Relaxed surfaces of CsNa3In4Te8 (P4/mcc)

Miller indices refer to the conventional cell with roughly a = 12.0 Å, c = 7.3 Å. A slab's termination, or an adsorbate's site, needn't be the most stable one. Unless it was free, the lattice is the bulk crystal's, which may come from another functional.

A (100) slab (2 Cs, 8 In, 6 Na and 16 Te atoms), relaxed in r2SCAN+rVV10 with the first 8 atoms held:
32
Lattice="7.2633 0 0 0 12.0163 0 0 0 28.3963" pbc="T T F"
Te 3.632 3.044 13.409
Te 0 8.972 13.409
Na 1.816 0 14.198
Na 5.447 0 14.198
Na 1.816 6.008 14.198
Na 5.447 6.008 14.198
Te 0 3.044 14.987
Te 3.632 8.972 14.987
Cs 1.816 0 8.095
Te 3.76 3.146 9.06
Na 5.447 6.008 9.07
Te 7.134 8.87 9.06
In 1.891 3.05 11.208
In 1.741 8.967 11.208
Te 0.078 0.856 11.287
In 5.489 2.961 11.305
In 5.406 9.055 11.305
Te 3.553 11.161 11.287
Te 0.027 5.147 11.364
Te 3.605 6.87 11.364
Te 3.658 5.147 17.032
Te 7.237 6.87 17.032
Te 3.71 0.856 17.11
In 1.857 2.961 17.092
In 1.774 9.055 17.092
Te 7.185 11.161 17.11
In 5.522 3.05 17.188
In 5.373 8.967 17.188
Te 0.129 3.146 19.337
Na 1.816 6.008 19.326
Te 3.503 8.87 19.337
Cs 5.447 0 20.302

A (311) slab (8 Cs, 32 In, 24 Na and 64 Te atoms), relaxed in r2SCAN+rVV10 with the first 64 atoms held:
128
Lattice="14.0409 0 0 2.7692 22.1841 0 0 0 28.3206" pbc="T T F"
Na 2.324 0.023 11.635
Cs 9.344 0.023 11.635
In 2.957 5.576 11.557
In 10.096 5.637 11.596
Na 3.708 11.115 11.635
Na 10.729 11.115 11.635
Te 7.291 6.07 11.711
In 11.362 16.593 11.674
In 4.46 16.653 11.713
Te 14.222 5.934 11.822
Te 8.586 16.982 11.89
Te 15.696 16.937 12.06
Te 7.253 10.705 12.31
Te 14.205 10.67 12.287
Te 8.425 21.632 12.328
Te 15.802 21.813 12.444
Te 3.778 3.029 12.509
Te 11.154 3.21 12.626
Te 12.326 14.137 12.644
Te 5.375 14.172 12.667
Te 3.883 7.905 12.893
Te 10.993 7.86 13.063
Te 5.357 18.908 13.131
In 1.078 8.189 13.24
Te 12.288 18.772 13.243
Na 0.445 2.635 13.319
Cs 7.466 2.635 13.319
In 8.218 8.249 13.279
Na 1.83 13.727 13.319
Na 8.85 13.727 13.319
In 9.483 19.205 13.358
In 2.582 19.266 13.397
In 13.24 10.801 14.924
Cs 5.587 5.248 15.002
Na 12.608 5.248 15.002
In 6.339 10.862 14.963
Na 6.972 16.34 15.002
Na 13.992 16.34 15.002
In 7.604 21.818 15.041
Te 3.534 11.295 15.078
In 14.744 21.878 15.08
Te 10.465 11.159 15.189
Te 2.06 0.023 15.257
Te 11.939 22.162 15.427
Te 1.899 4.673 15.695
Te 3.496 15.93 15.677
Te 10.447 15.895 15.654
Te 9.275 4.854 15.811
Te 14.061 8.254 15.876
Te 7.397 8.435 15.993
Te 8.569 19.362 16.011
Te 15.658 19.397 16.033
Te 14.167 13.13 16.26
Te 7.236 13.085 16.43
Te 12.872 1.949 16.498
Te 5.762 1.813 16.61
In 11.362 13.414 16.607
In 4.46 13.474 16.646
In 2.957 2.246 16.725
Cs 3.708 7.86 16.685
Na 10.729 7.86 16.685
Na 5.093 18.952 16.685
Na 12.114 18.952 16.685
In 10.096 2.307 16.764
Cs 15.997 16.671 7.797
Te 11.107 0.888 8.317
Te 3.701 0.752 8.531
Na 0.745 5.725 8.628
Na 7.824 5.721 8.57
Te 12.112 11.61 8.64
Te 5.071 11.784 8.663
Na 8.911 16.68 8.737
In 6.342 0.082 8.822
Te 8.869 8.738 8.825
In 13.72 0.211 8.933
Te 3.978 5.554 8.915
Te 11.048 5.582 8.925
Te 1.928 8.69 8.856
Te 12.121 16.372 8.938
In 7.746 11.126 8.961
In 14.798 11.057 9.043
Te 5.477 16.599 9.042
Te 10.083 19.795 8.961
Te 3.631 20.01 9.11
Te 7.513 2.556 9.43
Te 8.938 13.538 9.714
Te 0.656 2.667 9.793
In 4.732 3.005 9.818
Te 1.838 13.521 9.805
Cs 13.918 19.503 9.8
In 11.91 3.078 9.88
Na 5.513 8.379 9.941
In 13.059 13.916 9.943
In 6.165 14.026 9.974
Na 12.583 8.361 10.078
Na 6.911 19.476 10.127
Na 8.911 10.591 18.194
Na 3.239 21.706 18.243
In 9.657 16.041 18.347
In 1.142 4.805 18.44
In 2.763 16.151 18.378
Na 10.309 21.688 18.379
In 8.321 4.878 18.502
Te 12.397 5.216 18.527
Cs 1.904 10.564 18.521
Te 13.984 16.546 18.516
Te 6.884 16.529 18.607
Te 5.54 5.327 18.891
Te 12.191 10.057 19.21
Te 10.345 13.468 19.278
In 15.065 19.01 19.277
Te 2.005 2.301 19.396
Te 9.074 2.329 19.405
In 13.374 7.671 19.387
Te 5.739 10.272 19.359
Te 3.701 13.695 19.382
In 8.076 18.941 19.359
In 6.711 7.8 19.498
Te 6.953 21.329 19.496
Te 13.894 21.377 19.464
Na 6.911 13.387 19.584
Na 12.308 2.158 19.693
Te 10.751 18.283 19.657
Te 3.71 18.457 19.681
Na 5.229 2.162 19.751
Te 9.352 7.131 19.789
Te 1.946 6.994 20.004
Cs 13.866 13.396 20.524

A (110) slab (4 Cs, 16 In, 12 Na and 32 Te atoms), relaxed in r2SCAN+rVV10 with the first 32 atoms held:
64
Lattice="7.2633 0 0 0 16.9936 0 0 0 32.3594" pbc="T T F"
Te 3.632 2.903 12.394
Te 0 14.091 12.394
Te 0 5.843 12.496
Te 3.632 11.15 12.496
Cs 1.816 0 14.033
Cs 5.447 0 14.033
In 1.816 4.347 14.033
In 5.447 4.347 14.033
Na 1.816 8.497 14.033
Na 5.447 8.497 14.033
In 1.816 12.647 14.033
In 5.447 12.647 14.033
Te 3.632 5.843 15.571
Te 0 11.15 15.571
Te 0 2.903 15.673
Te 3.632 14.091 15.673
Te 0 6.959 16.687
Te 3.632 10.034 16.687
Te 3.632 1.639 16.936
Te 0 15.354 16.936
In 1.816 8.497 18.183
In 5.447 8.497 18.183
Na 1.816 4.248 18.282
Na 5.447 4.248 18.282
Na 1.816 12.745 18.282
Na 5.447 12.745 18.282
In 1.816 0 18.38
In 5.447 0 18.38
Te 3.632 6.857 19.627
Te 0 10.136 19.627
Te 0 1.538 19.876
Te 3.632 15.456 19.876
Te 3.632 1.685 8.184
Te 0 15.308 8.184
Te 0 6.835 8.257
Te 3.632 10.158 8.257
In 1.816 0 9.494
In 5.447 0 9.494
In 1.816 8.497 9.632
In 5.447 8.497 9.632
Na 1.791 4.352 10.063
Na 5.473 4.352 10.063
Na 1.841 12.641 10.063
Na 5.422 12.641 10.063
Te 0 1.645 10.975
Te 3.632 15.348 10.975
Te 3.632 6.969 11.197
Te 0 10.024 11.197
Te 3.632 2.563 21.062
Te 0 5.534 21.094
Te 3.632 11.459 21.094
Te 0 14.431 21.062
Na 1.816 0 22.24
Na 5.447 0 22.24
In 1.804 3.985 22.677
In 5.459 3.985 22.677
Cs 1.816 8.497 22.677
Cs 5.447 8.497 22.677
In 1.828 13.009 22.677
In 5.436 13.009 22.677
Te 0 2.325 24.065
Te 3.632 14.668 24.065
Te 3.632 5.426 24.249
Te 0 11.567 24.249

A (211) slab (6 Cs, 24 In, 18 Na and 48 Te atoms), relaxed in r2SCAN+rVV10 with the first 38 atoms held:
96
Lattice="14.0409 0 0 6.5264 17.29 0 0 0 29.4903" pbc="T T F"
Te 16.045 10.844 12.413
In 2.957 2.698 12.51
In 10.096 2.75 12.56
In 13.24 11.246 12.61
In 6.339 11.298 12.66
Te 14.222 2.997 12.84
Te 7.291 3.152 12.757
Te 3.778 0.014 12.948
Te 11.154 0.169 13.097
Na 3.708 8.115 13.665
Na 10.729 8.115 13.665
Na 6.972 16.76 13.665
Cs 13.992 16.76 13.665
Te 7.253 7.582 14.247
Te 14.205 7.552 14.218
Te 3.883 4.722 14.274
Te 10.993 4.645 14.432
In 15.119 4.933 14.67
In 8.218 4.985 14.72
In 11.362 13.481 14.77
In 18.501 13.533 14.82
Te 8.586 13.821 15.058
Te 12.326 10.883 15.243
Te 15.696 13.743 15.216
Te 5.375 10.913 15.272
Cs 5.587 1.705 15.825
Na 12.608 1.705 15.825
Na 8.85 10.35 15.825
Na 15.871 10.35 15.825
Te 1.899 1.007 16.393
Te 9.275 1.161 16.542
Te 12.288 15.313 16.733
Te 19.398 15.468 16.651
In 13.24 7.167 16.83
In 6.339 7.219 16.88
In 9.483 15.716 16.93
In 16.623 15.767 16.98
Te 3.534 7.622 17.077
Te 17.748 15.894 8.396
Te 13.877 12.718 8.471
Te 10.329 15.893 8.533
Cs 17.765 11.856 8.657
In 12.975 15.196 8.715
Te 7.519 12.775 8.922
In 6.312 15.147 8.939
Na 10.878 12.125 9.445
Na 7.878 3.489 9.65
Na 14.766 3.411 9.698
Te 7.56 0.206 9.876
Te 11.074 3.133 9.915
Te 3.962 3.184 9.906
Te 0.686 0.154 10.235
In 4.766 0.518 10.31
In 11.933 0.487 10.374
Te 9.152 6.346 10.393
Te 16.032 6.335 10.382
Te 12.197 9.268 10.889
Te 5.219 9.247 11.007
In 7.905 8.531 11.22
In 14.875 8.566 11.22
Cs 15.898 14.42 11.349
Na 8.915 14.526 11.347
Na 5.209 5.755 11.47
Na 12.383 5.711 11.571
Te 12.155 13.802 12.092
Te 5.473 13.92 12.222
Te 9.088 10.814 12.346
Te 10.492 7.651 17.144
Te 14.106 4.546 17.268
Te 7.424 4.664 17.398
Na 7.196 12.754 17.919
Na 14.371 12.71 18.021
Na 10.665 3.939 18.143
Cs 3.682 4.045 18.141
In 4.704 9.899 18.27
In 11.675 9.934 18.27
Te 14.36 9.218 18.483
Te 7.383 9.198 18.601
In 1.12 0.689 19.116
Te 10.427 12.119 19.097
Te 17.588 12.13 19.109
In 8.287 0.657 19.18
Te 12.366 1.022 19.256
Te 5.492 0.969 19.614
Te 8.505 15.332 19.576
Te 15.617 15.281 19.584
Na 11.701 14.976 19.841
Na 18.854 15.054 19.793
Na 8.701 6.341 20.045
In 13.268 3.318 20.552
Te 12.06 5.69 20.569
In 6.604 3.269 20.775
Cs 15.855 6.609 20.833
Te 9.251 2.572 20.957
Te 5.702 5.747 21.02
Te 1.832 2.572 21.094

A (100) slab (2 Cs, 8 In, 6 Na and 16 Te atoms), relaxed in r2SCAN+rVV10 with the first 8 atoms held:
32
Lattice="7.2633 0 0 0 12.0163 0 0 0 28.3963" pbc="T T F"
Te 0 3.212 13.305
Te 3.632 8.804 13.305
Cs 1.816 0 14.198
Cs 5.447 0 14.198
Na 1.816 6.008 14.198
Na 5.447 6.008 14.198
Te 3.632 3.212 15.092
Te 0 8.804 15.092
Na 5.447 0 8.818
Te 6.969 3.044 8.935
Te 3.926 8.972 8.935
Na 5.447 6.008 8.951
Te 3.495 0.95 10.994
In 1.65 3.101 10.983
In 1.982 8.915 10.983
Te 0.136 11.066 10.994
In 5.334 3.065 11.249
In 5.561 8.951 11.249
Te 3.514 5.195 11.251
Te 0.117 6.822 11.251
In 1.702 3.065 17.147
Te 7.146 5.195 17.145
Te 3.749 6.822 17.145
In 1.93 8.951 17.147
Te 7.127 0.95 17.402
In 5.281 3.101 17.413
In 5.614 8.915 17.413
Te 3.768 11.066 17.402
Na 1.816 6.008 19.445
Te 3.337 3.044 19.461
Te 0.294 8.972 19.461
Na 1.816 0 19.578

A (221) slab (6 Cs, 24 In, 18 Na and 48 Te atoms), relaxed in r2SCAN+rVV10 with the first 32 atoms held:
96
Lattice="16.9936 0 0 8.4968 16.829 0 0 0 26.5445" pbc="T T F"
Te 5.594 5.942 11.857
Te 14.34 5.891 11.945
Te 23.953 14.334 11.896
Te 15.354 14.208 12.111
In 8.497 12.011 12.27
In 4.15 3.547 12.355
Cs 8.497 3.547 12.355
In 12.844 3.547 12.355
Na 16.994 3.547 12.355
In 16.994 11.912 12.441
Na 12.745 11.961 12.355
Na 21.242 11.961 12.355
Te 6.857 9.715 12.6
Te 14.34 1.203 12.766
Te 15.456 9.589 12.815
Te 5.594 1.152 12.854
Te 1.538 0.64 13.729
Te 11.4 9.077 13.691
Te 19.647 9.025 13.779
Te 10.136 0.514 13.945
In 8.497 15.146 14.104
In 4.15 6.682 14.189
Cs 8.497 6.682 14.189
In 12.844 6.682 14.189
Na 16.994 6.682 14.189
Na 12.745 15.096 14.189
Na 21.242 15.096 14.189
In 16.994 15.046 14.274
Te 10.136 12.85 14.434
Te 2.654 4.338 14.6
Te 18.531 12.724 14.649
Te 11.4 4.287 14.687
Cs 16.993 13.625 8.066
Te 6.722 8.128 8.219
Te 13.987 16.406 8.178
Te 22.956 16.456 8.281
Te 15.372 8.066 8.362
Te 6.853 3.391 8.658
Te 22.642 11.653 8.738
Te 15.622 3.255 8.898
Na 4.3 5.125 9.017
Na 13.12 5.162 8.993
In 7.914 5.783 9.044
Na 8.243 13.462 8.967
Te 14.07 11.583 9.176
In 16.542 5.711 9.254
In 13.111 14.055 9.331
In 21.866 14.114 9.281
Te 11.354 2.843 10.055
Te 10.089 11.231 10.087
Te 2.527 2.804 10.176
Cs 8.445 0.39 10.317
In 8.392 9.018 10.302
Te 18.674 11.179 10.286
In 12.896 0.525 10.446
Na 21.411 9.02 10.434
In 4.123 0.508 10.478
Na 16.786 0.545 10.515
Te 10.085 6.698 10.548
In 16.985 8.935 10.522
Na 12.964 8.887 10.609
Te 18.617 6.612 10.853
Te 11.026 15.019 10.886
Te 19.84 14.979 10.966
Te 22.644 12.079 15.579
Te 15.37 3.617 15.692
Te 14.465 12.039 15.659
Na 4.029 1.342 15.936
In 17.003 1.293 16.023
Te 6.908 3.531 15.996
Na 17.201 9.684 16.03
Na 12.577 1.209 16.111
In 12.871 9.721 16.066
In 21.091 9.704 16.098
In 8.601 1.211 16.243
Cs 8.549 9.839 16.228
Te 23.81 15.878 16.258
Te 14.467 7.425 16.368
Te 5.64 7.385 16.489
Te 15.401 15.826 16.457
In 12.38 13.002 17.214
In 17.445 4.518 17.291
In 20.618 12.944 17.263
Te 11.421 15.475 17.369
In 9.08 4.446 17.5
Na 12.693 5.104 17.528
Na 3.873 5.066 17.552
Te 18.365 6.974 17.647
Na 17.247 13.596 17.577
Te 19.842 15.405 17.807
Te 10.14 6.837 17.887
Te 1.622 2.162 18.182
Te 10.271 2.1 18.326
Te 19.528 10.602 18.264
Te 11.503 10.652 18.366
Cs 8.497 13.433 18.479

A (211) slab (6 Cs, 24 In, 18 Na and 48 Te atoms), relaxed in r2SCAN+rVV10 with the first 36 atoms held:
96
Lattice="14.0409 0 0 6.5264 17.29 0 0 0 29.2899" pbc="T T F"
In 4.835 0.463 12.41
In 11.975 0.515 12.46
In 15.119 9.011 12.51
In 8.218 9.063 12.56
Te 12.344 9.351 12.798
Te 9.132 6.444 13.012
Te 16.083 6.414 12.983
Te 5.412 9.274 12.956
Na 5.587 5.881 13.565
Na 12.608 5.881 13.565
Na 8.85 14.526 13.565
Cs 15.871 14.526 13.565
Te 12.183 13.827 14.133
Te 5.518 13.982 14.282
Te 9.114 10.999 14.39
Te 16.045 10.844 14.473
In 2.957 2.698 14.57
In 10.096 2.75 14.62
In 13.24 11.246 14.67
In 6.339 11.298 14.72
Te 7.291 3.152 14.817
Te 14.222 2.997 14.9
Te 3.778 0.014 15.008
Te 11.154 0.169 15.157
Na 3.708 8.115 15.725
Na 10.729 8.115 15.725
Na 6.972 16.76 15.725
Cs 13.992 16.76 15.725
Te 3.883 4.722 16.334
Te 7.253 7.582 16.307
Te 14.205 7.552 16.278
Te 10.993 4.645 16.492
In 15.119 4.933 16.73
In 8.218 4.985 16.78
In 11.362 13.481 16.83
In 18.501 13.533 16.88
Te 12.824 1.999 8.44
Te 2.188 4.782 8.441
Te 6.136 1.988 8.53
Te 9.072 5.062 8.5
Cs 5.767 9.896 8.637
In 11.743 4.388 8.699
In 4.893 4.307 8.803
Na 3.108 1.353 9.265
Na 9.762 1.463 9.257
Na 12.729 9.705 9.637
Te 15.948 9.336 9.796
Te 9.273 9.583 9.95
Te 12.832 6.517 10.116
Te 5.748 6.528 10.226
In 2.89 6.749 10.328
In 10.033 6.9 10.38
Te 13.885 12.676 10.428
Te 17.595 15.937 10.529
Te 7.411 12.877 10.588
Te 10.272 15.813 10.677
In 12.948 15.128 10.788
In 6.232 15.243 10.88
Na 14.431 3.431 10.98
Na 7.538 3.641 11.201
Cs 17.716 12.204 11.276
Na 10.709 12.082 11.601
Te 7.611 0.098 11.925
Te 3.958 3.083 11.984
Te 10.953 3.085 11.98
Te 0.709 0.193 12.174
Te 8.587 13.803 17.116
Te 5.338 10.913 17.306
Te 12.383 10.911 17.31
Te 15.726 13.898 17.365
Na 12.627 1.914 17.689
Cs 5.62 1.792 18.014
Na 15.798 10.355 18.089
Na 8.905 10.565 18.31
In 9.59 16.043 18.41
In 16.915 16.158 18.502
Te 19.591 15.473 18.613
Te 1.885 1.119 18.702
Te 12.267 15.349 18.761
Te 9.451 1.32 18.862
In 13.303 7.096 18.91
In 6.405 7.247 18.962
Te 3.548 7.467 19.064
Te 10.504 7.479 19.174
Te 14.064 4.413 19.34
Te 7.389 4.66 19.494
Na 10.608 4.291 19.653
Na 13.575 12.533 20.033
Na 6.188 12.643 20.025
In 4.403 9.689 20.487
In 11.593 9.608 20.591
Cs 3.528 4.1 20.653
Te 14.264 8.934 20.79
Te 7.108 9.214 20.849
Te 17.2 12.008 20.76
Te 10.512 11.997 20.85

A (101) slab (4 Cs, 16 In, 12 Na and 32 Te atoms), relaxed in r2SCAN+rVV10 with the first 24 atoms held:
64
Lattice="12.0163 0 0 0 14.0409 0 0 0 28.7398" pbc="T T F"
Te 0.893 10.263 12.708
Te 5.219 3.03 12.837
Cs 0 6.575 12.816
Na 6.008 6.575 12.816
Te 5.219 10.12 12.795
Na 0 13.596 12.816
Na 6.008 13.596 12.816
Te 0.893 2.887 12.923
Te 8.804 8.279 13.908
Te 8.972 1.169 13.962
In 3.074 11.084 14.334
In 8.943 11.084 14.334
In 3.074 3.945 14.406
In 8.943 3.945 14.406
Te 3.212 6.75 14.832
Te 3.044 13.86 14.778
Te 11.123 12.142 15.816
Na 0 1.433 15.924
Na 6.008 1.433 15.924
Te 6.797 4.909 15.945
Cs 0 8.454 15.924
Na 6.008 8.454 15.924
Te 6.797 11.999 15.903
Te 11.123 4.766 16.031
In 4.4 0.824 7.871
Te 3.216 3.455 8.734
In 9.061 13.241 8.665
Cs 11.604 4.644 8.889
Te 3.02 11.76 9.095
Te 6.724 8.279 9.362
Te 10.993 8.414 9.524
Te 6.847 0.995 9.767
Te 11.243 0.931 9.876
Na 11.784 11.405 9.875
Na 6.131 11.479 9.926
Na 6.036 4.147 9.976
Te 4.23 7.201 10.031
In 3.089 9.603 11.036
In 3.026 2.239 11.182
In 8.898 8.98 11.163
In 9.067 1.972 11.257
Te 3.08 13.419 11.365
Te 8.883 11.825 11.594
Te 8.845 4.801 11.652
Te 3.134 3.204 17.146
Te 3.171 10.228 17.088
Te 8.937 1.61 17.375
In 2.95 13.057 17.483
In 3.118 6.049 17.577
In 8.99 12.79 17.558
In 8.927 5.426 17.704
Te 7.786 7.828 18.708
Na 5.886 3.55 18.814
Na 5.98 10.882 18.763
Te 0.773 0.057 18.863
Na 0.232 3.624 18.865
Te 5.17 14.034 18.973
Te 1.023 6.615 19.216
Te 5.292 6.75 19.378
Te 8.996 3.269 19.644
Cs 0.412 10.385 19.85
Te 8.8 11.574 20.006
In 2.956 1.788 20.075
In 7.616 0.164 20.869

A (112) slab (8 Cs, 32 In, 24 Na and 64 Te atoms), relaxed in r2SCAN+rVV10 with the first 48 atoms held:
128
Lattice="16.9936 0 0 0 18.4807 0 0 0 29.8151" pbc="T T F"
Te 6.959 1.842 12.611
Te 1.538 11.082 12.611
Te 15.354 1.612 12.709
Te 10.136 10.853 12.709
Cs 0 4.996 13.238
In 4.347 4.996 13.238
Na 8.497 4.996 13.238
In 12.647 4.996 13.238
Na 0 14.236 13.238
In 4.15 14.236 13.238
Cs 8.497 14.236 13.238
In 12.844 14.236 13.238
Te 15.354 8.379 13.767
Te 10.136 17.619 13.767
Te 6.959 8.149 13.865
Te 1.538 17.39 13.865
Te 11.15 7.123 14.303
Te 2.903 7.217 14.263
Te 14.34 16.363 14.303
Te 5.594 16.457 14.263
In 0 0.998 14.946
Na 4.248 1.089 14.908
Na 12.745 1.089 14.908
In 8.497 1.18 14.869
In 8.497 10.239 14.946
Na 4.248 10.329 14.908
Na 12.745 10.329 14.908
In 0 10.42 14.869
Te 5.843 4.295 15.512
Te 2.654 13.536 15.512
Te 14.091 4.202 15.552
Te 11.4 13.442 15.552
Te 1.639 3.04 16.048
Te 10.034 3.269 15.95
Te 6.857 12.28 16.048
Te 15.456 12.509 15.95
Cs 0 6.423 16.577
In 4.347 6.423 16.577
Na 8.497 6.423 16.577
In 12.647 6.423 16.577
Na 0 15.663 16.577
In 4.15 15.663 16.577
Cs 8.497 15.663 16.577
In 12.844 15.663 16.577
Te 6.857 0.566 17.106
Te 1.639 9.806 17.106
Te 15.456 0.336 17.204
Te 10.034 9.577 17.204
Te 5.566 2.13 7.935
Te 2.931 11.371 7.935
Te 14.096 1.395 8.52
Te 11.394 10.635 8.52
In 7.215 0.118 8.701
In 1.282 9.359 8.701
Cs 0.03 3.784 8.993
Cs 8.467 13.024 8.993
Te 9.864 0.666 9.134
Te 15.626 9.906 9.134
Te 1.876 0.606 9.883
Te 6.621 9.846 9.883
Na 8.951 3.627 10.009
Na 16.54 12.867 10.009
Na 12.332 8.18 10.159
Na 13.158 17.42 10.159
In 13.301 3.016 10.44
Te 1.829 7.236 10.363
In 12.189 12.256 10.44
Te 6.668 16.476 10.363
In 5.178 3 10.53
Te 9.791 6.538 10.528
In 3.319 12.241 10.53
Te 15.7 15.778 10.528
Te 5.875 5.625 10.924
Te 14.174 5.653 10.907
Te 2.622 14.865 10.924
Te 11.317 14.893 10.907
In 16.842 8.976 11.536
In 8.649 18.217 11.536
In 8.602 8.725 11.595
In 16.889 17.966 11.595
Na 4.471 8.432 11.718
Na 4.026 17.672 11.718
Te 2.781 2.442 11.87
Te 5.715 11.683 11.87
Te 11.202 2.809 12.228
Te 14.289 12.049 12.228
Te 5.747 8.632 17.57
Te 14.123 8.648 17.572
Te 2.75 17.872 17.57
Te 11.367 17.888 17.572
Na 4.357 2.537 17.956
Na 12.482 2.79 18.004
Na 4.14 11.778 17.956
Na 13.008 12.031 18.004
In 16.983 2.496 18.347
In 8.508 11.737 18.347
In 8.558 2.617 18.368
In 16.932 11.858 18.368
Te 6.807 4.71 18.805
Te 1.69 13.95 18.805
Te 2.81 5.772 18.925
Te 11.089 5.797 18.87
Te 5.687 15.012 18.925
Te 14.401 15.038 18.87
Te 15.157 4.358 19.303
In 11.99 8.398 19.343
Te 10.334 13.599 19.303
In 13.501 17.638 19.343
In 3.653 8.407 19.387
In 4.844 17.647 19.387
Na 8.366 8.335 19.862
Na 0.13 17.575 19.862
Te 10.36 1.886 20.281
Te 15.13 11.127 20.281
Te 1.774 1.786 20.36
Te 6.723 11.026 20.36
Cs 16.642 7.759 20.631
Cs 8.848 16.999 20.631
Na 4.471 3.679 20.878
Na 4.026 12.92 20.878
Te 5.853 0.874 21.134
Te 2.644 10.115 21.134
Na 12.933 3.162 21.227
Na 12.557 12.402 21.227
Te 14.504 0.395 21.529
Te 10.987 9.635 21.529
In 16.368 2.909 21.863
In 9.122 12.149 21.863

A (111) slab (4 Cs, 16 In, 12 Na and 32 Te atoms), relaxed in r2SCAN+rVV10 with the first 32 atoms held:
64
Lattice="14.0409 0 0 3.7572 13.5288 0 0 0 25.6736" pbc="T T F"
Te 5.656 6.359 10.951
Te 13.032 6.26 11.142
Te 7.678 13.176 11.075
Te 14.768 13.157 11.113
In 4.835 3.675 11.393
Na 0.445 0.338 11.457
Na 7.466 0.338 11.457
In 11.975 3.642 11.457
Na 2.324 7.103 11.457
Cs 9.344 7.103 11.457
In 13.854 10.53 11.521
In 6.714 10.564 11.457
Te 9.17 3.324 11.772
Te 2.06 3.497 11.801
Te 3.939 10.333 11.838
Te 11.048 10.457 11.963
Te 5.762 2.32 13.711
Te 12.872 2.444 13.836
Te 14.75 9.281 13.873
Te 7.64 9.454 13.902
In 2.957 2.247 14.153
In 10.096 2.214 14.217
Cs 7.466 5.675 14.217
Na 14.486 5.675 14.217
In 4.835 9.136 14.217
Na 9.344 12.439 14.217
Na 16.365 12.439 14.217
In 11.975 9.102 14.281
Te 3.778 6.518 14.532
Te 5.8 13.15 14.561
Te 12.889 13.131 14.598
Te 11.154 6.419 14.723
Te 2.536 5.252 7.934
Te 9.465 5.068 7.99
Cs 11.425 8.489 7.968
Te 4.482 12.207 8.133
Te 11.6 12.365 8.363
Na 2.548 2.093 8.722
Na 9.462 1.944 8.769
Na 4.446 9.062 8.797
In 7.044 4.869 9.016
Te 7.695 9.402 9.037
Te 5.8 2.395 9.094
Te 12.906 2.367 9.138
In 14.309 4.775 9.146
In 16.172 11.705 9.202
In 9.164 11.763 9.204
Te 14.929 9.203 9.252
Te 1.881 3.574 16.422
In 7.646 1.015 16.469
In 0.638 1.072 16.472
In 2.501 8.003 16.527
Te 3.904 10.41 16.536
Te 9.115 3.376 16.637
Te 11.01 10.383 16.579
In 9.766 7.909 16.657
Na 12.364 3.715 16.877
Na 7.349 10.834 16.905
Na 14.262 10.684 16.952
Te 5.21 0.413 17.31
Te 12.328 0.571 17.54
Cs 5.385 4.288 17.705
Te 14.274 7.525 17.74
Te 7.345 7.71 17.684

A (201) slab (6 Cs, 24 In, 18 Na and 48 Te atoms), relaxed in r2SCAN+rVV10 with the first 36 atoms held:
96
Lattice="12.0163 0 0 0 18.8524 0 0 0 30.3308" pbc="T T F"
Te 0.893 18.837 12.69
Te 5.219 18.73 12.82
Te 6.797 9.253 12.882
Te 11.123 9.146 13.011
Te 3.044 4.062 13.459
Te 8.804 13.422 13.539
In 3.074 1.296 13.954
In 8.943 1.296 13.954
Na 0 5.965 14.008
Na 6.008 5.965 14.008
Cs 0 15.391 14.008
Na 6.008 15.391 14.008
In 3.074 10.633 14.062
In 8.943 10.633 14.062
Te 8.804 17.359 14.477
Te 3.044 7.867 14.557
Te 11.123 2.783 15.005
Te 6.797 2.676 15.134
Te 5.219 12.051 15.197
Te 0.893 11.944 15.326
Te 8.972 6.861 15.773
Te 3.212 16.22 15.854
In 3.074 4.094 16.269
In 8.943 4.094 16.269
Na 0 8.763 16.323
Na 6.008 8.763 16.323
Cs 0 18.189 16.323
Na 6.008 18.189 16.323
In 3.074 13.432 16.376
In 8.943 13.432 16.376
Te 3.212 1.305 16.792
Te 8.972 10.665 16.872
Te 0.893 5.582 17.32
Te 5.219 5.475 17.449
Te 6.797 14.849 17.511
Te 11.123 14.743 17.64
Te 5.187 12.662 8.299
Te 11.546 3.43 8.504
Cs 0.346 9.609 8.643
Te 3.203 17.257 8.839
Te 9.044 7.772 8.908
Na 0.793 0.63 9.413
Te 3.582 2.229 9.534
In 4.011 14.668 9.533
In 9.888 5.204 9.57
Na 6.275 9.73 9.567
Te 9.062 11.595 9.575
Na 5.902 0.039 9.651
In 8.973 14.245 9.857
In 3.1 4.775 10.128
Te 11.064 16.05 10.287
Te 6.863 15.896 10.517
Te 5.233 6.524 10.582
Te 0.949 6.44 10.68
Te 8.884 1.3 11.124
Te 3.228 10.682 11.234
Na 6.127 12.416 11.568
Cs 0.068 12.523 11.597
In 3.058 17.347 11.645
Na 11.723 3.043 11.719
In 8.965 7.851 11.733
In 9.001 17.396 11.654
Na 5.96 2.982 11.828
In 3.107 7.922 11.766
Te 8.973 5.07 12.228
Te 3.262 14.598 12.268
Te 8.754 0.129 18.062
Te 3.043 9.657 18.103
Na 6.056 11.745 18.503
In 8.909 6.806 18.565
In 3.051 6.876 18.598
Na 0.293 11.684 18.612
Cs 11.948 2.205 18.734
In 3.015 16.184 18.677
In 8.958 16.233 18.685
Na 5.889 2.311 18.763
Te 8.788 4.046 19.097
Te 3.133 13.427 19.207
Te 6.783 8.204 19.748
Te 11.067 8.287 19.651
Te 5.153 17.684 19.814
Te 0.952 17.53 20.044
In 8.916 9.952 20.202
In 3.044 0.482 20.474
Na 6.114 14.688 20.68
In 8.005 0.06 20.797
Te 2.954 3.132 20.756
Na 5.741 4.997 20.764
In 2.129 9.524 20.76
Te 8.435 12.498 20.797
Na 11.223 14.098 20.918
Te 2.973 6.955 21.423
Te 8.814 16.323 21.492
Cs 11.671 5.119 21.688
Te 0.471 11.297 21.826
Te 6.829 2.066 22.032
